Relaxed structures from a DFT study of a free-standing (010) film of 6 cation layers cut from polar orthorhombic (Pca21) ZrO2; polar axis c, 2×1 cell, bare

They can include metastable forms, forms that only their symmetry keeps from distorting, and reference structures, such as a clean host or a free molecule. Many lattices were held, and may come from another functional. Learned potentials proposed many of the starting structures, and made any amorphous part.

A film (48 O and 24 Zr atoms), relaxed in r2SCAN+rVV10:
72
Lattice="10.1693 0 0 0 5.2732 0 0 0 29.1" pbc="T T F"
O 7.205 4.519 7.006
O 10.07 4.473 7.037
O 4.96 1.489 7.206
O 2.136 1.565 7.345
Zr 8.558 3.556 8.007
Zr 1.138 0.127 8.238
Zr 6.207 0.399 8.263
Zr 3.672 2.326 8.417
O 7.385 2.032 8.878
O 2.446 3.99 9.137
O 5.043 3.979 9.159
O 10.089 1.235 9.497
O 10.033 3.848 9.504
O 7.618 4.642 9.573
O 2.487 1.244 9.837
O 5.006 1.365 9.853
Zr 1.157 2.708 10.593
Zr 6.381 2.948 10.588
Zr 3.73 5.047 10.66
Zr 9.174 5.241 10.878
O 3.037 3.281 11.606
O 8.17 3.339 11.654
O 5.524 4.548 11.667
O 0.629 4.383 11.809
O 0.317 1.667 12.164
O 8.009 0.748 12.316
O 3.104 0.671 12.432
O 5.658 1.999 12.384
Zr 6.275 0.181 13.332
Zr 3.817 2.474 13.317
Zr 1.287 0.155 13.45
Zr 8.824 2.475 13.359
O 7.594 4.072 14.341
O 10.136 3.841 14.357
O 5.051 3.87 14.404
O 2.523 4.029 14.37
O 5.052 1.205 14.742
O 10.136 1.233 14.696
O 7.608 1.392 14.73
O 2.509 1.435 14.759
Zr 6.372 2.792 15.65
Zr 3.74 5.112 15.74
Zr 1.19 2.818 15.768
Zr 8.902 5.111 15.783
O 8.189 3.308 16.668
O 0.573 4.636 16.715
O 2.924 3.384 16.783
O 5.402 4.304 16.935
O 5.714 1.747 17.29
O 3.085 0.702 17.446
O 0.44 1.911 17.432
O 8.122 0.645 17.493
Zr 4.089 2.604 18.222
Zr 8.815 2.411 18.44
Zr 6.242 0.072 18.507
Zr 1.297 0.311 18.512
O 10.091 4.002 19.246
O 7.572 3.881 19.263
O 2.533 2.006 19.527
O 4.949 1.212 19.596
O 5.004 3.872 19.601
O 10.127 1.343 19.941
O 7.53 1.354 19.962
O 2.3 4.669 20.223
Zr 8.757 4.963 20.682
Zr 1.122 3.035 20.836
Zr 6.222 2.765 20.861
Zr 3.473 0.92 21.093
O 7.219 4.204 21.754
O 10.042 4.123 21.894
O 4.984 1.84 22.062
O 2.119 1.883 22.094

A film (48 O and 24 Zr atoms), relaxed in r2SCAN+rVV10:
72
Lattice="10.1693 0 0 0 5.2732 0 0 0 29" pbc="T T F"
O 2.446 3.437 7.046
O 9.75 3.389 7.013
O 7.504 1.147 7.213
O 4.679 1.076 7.359
Zr 0.933 4.354 8.013
Zr 8.752 2.236 8.269
Zr 3.684 2.517 8.251
Zr 6.216 0.314 8.428
O 9.931 0.604 8.881
O 4.992 3.925 9.145
O 7.589 3.93 9.165
O 2.465 1.411 9.512
O 2.409 4.071 9.512
O 10.165 3.267 9.581
O 7.551 1.272 9.858
O 5.034 1.399 9.85
Zr 8.926 4.959 10.595
Zr 3.701 5.212 10.605
Zr 6.282 2.866 10.667
Zr 1.551 2.679 10.886
O 5.586 4.635 11.608
O 8.081 3.359 11.673
O 0.552 4.591 11.656
O 3.185 3.53 11.81
O 2.869 0.978 12.18
O 0.397 1.916 12.347
O 8.208 0.646 12.381
O 5.665 1.982 12.449
Zr 6.364 0.157 13.318
Zr 1.186 0.176 13.371
Zr 8.816 2.44 13.35
Zr 3.841 2.504 13.456
O 2.51 4.099 14.348
O 10.135 3.849 14.351
O 5.071 3.899 14.391
O 7.6 4.037 14.369
O 2.509 1.429 14.707
O 5.057 1.209 14.756
O 10.138 1.23 14.757
O 7.599 1.374 14.763
Zr 1.234 2.812 15.744
Zr 6.35 2.782 15.718
Zr 8.887 5.069 15.725
Zr 3.741 5.133 15.754
O 3.11 3.322 16.662
O 8.206 3.303 16.711
O 0.575 4.604 16.708
O 5.519 4.522 16.82
O 3.011 0.781 17.441
O 5.693 1.96 17.409
O 8.171 0.648 17.494
O 0.506 1.968 17.463
Zr 6.366 0.055 18.413
Zr 3.817 2.494 18.412
Zr 1.192 0.225 18.461
Zr 8.836 2.373 18.477
O 2.462 4.011 19.234
O 7.548 3.796 19.304
O 10.079 3.936 19.337
O 5.006 1.084 19.482
O 4.973 3.781 19.832
O 10.121 1.222 19.92
O 7.551 1.222 20.035
O 2.546 1.43 19.986
Zr 1.302 3.04 20.723
Zr 8.718 4.767 20.788
Zr 3.832 0.022 20.894
Zr 6.164 2.473 20.932
O 7.213 3.879 21.833
O 2.707 3.954 21.814
O 10.055 3.836 21.874
O 4.966 1.258 21.987

A film (48 O and 24 Zr atoms), relaxed in r2SCAN+rVV10:
72
Lattice="10.1693 0 0 0 5.2732 0 0 0 28.9" pbc="T T F"
O 2.431 4.019 7.023
O 7.519 1.423 7.133
O 0.174 1.326 7.187
O 4.677 1.397 7.183
Zr 3.625 2.803 8.081
Zr 1.294 5.257 8.113
Zr 6.179 0.502 8.225
Zr 8.932 2.232 8.278
O 0.008 3.844 9.017
O 5.013 4.048 8.98
O 7.582 4.046 9.084
O 2.435 1.495 9.182
O 2.468 4.194 9.527
O 7.541 1.335 9.669
O 5.011 1.471 9.715
O 10.092 1.26 9.761
Zr 6.3 2.895 10.536
Zr 8.826 5.047 10.541
Zr 1.273 2.785 10.59
Zr 3.825 5.217 10.603
O 8.143 3.302 11.538
O 5.634 4.621 11.514
O 3.158 3.303 11.598
O 0.479 4.499 11.562
O 2.996 0.745 12.209
O 8.207 0.661 12.295
O 0.563 1.946 12.325
O 5.679 1.973 12.318
Zr 1.197 0.156 13.258
Zr 6.348 0.193 13.278
Zr 3.799 2.5 13.303
Zr 8.871 2.454 13.257
O 7.611 4.041 14.247
O 2.506 4.066 14.237
O 10.14 3.845 14.273
O 5.062 3.906 14.256
O 2.506 1.406 14.621
O 5.06 1.224 14.661
O 10.138 1.212 14.658
O 7.607 1.386 14.656
Zr 1.245 2.796 15.643
Zr 6.34 2.793 15.603
Zr 3.734 5.128 15.636
Zr 8.895 5.065 15.634
O 3.12 3.323 16.557
O 8.205 3.301 16.603
O 0.582 4.598 16.612
O 5.536 4.539 16.688
O 3.017 0.776 17.337
O 5.701 1.975 17.305
O 8.177 0.647 17.393
O 0.509 1.964 17.364
Zr 6.368 0.055 18.3
Zr 3.816 2.488 18.306
Zr 1.196 0.222 18.361
Zr 8.837 2.375 18.373
O 2.462 4.004 19.13
O 7.55 3.801 19.197
O 10.08 3.935 19.237
O 5.009 1.081 19.372
O 4.976 3.781 19.718
O 10.123 1.222 19.821
O 7.553 1.225 19.925
O 2.548 1.425 19.883
Zr 1.303 3.037 20.622
Zr 8.722 4.77 20.683
Zr 3.837 0.019 20.787
Zr 6.167 2.475 20.821
O 2.713 3.95 21.708
O 7.214 3.88 21.724
O 10.059 3.841 21.772
O 4.971 1.258 21.877
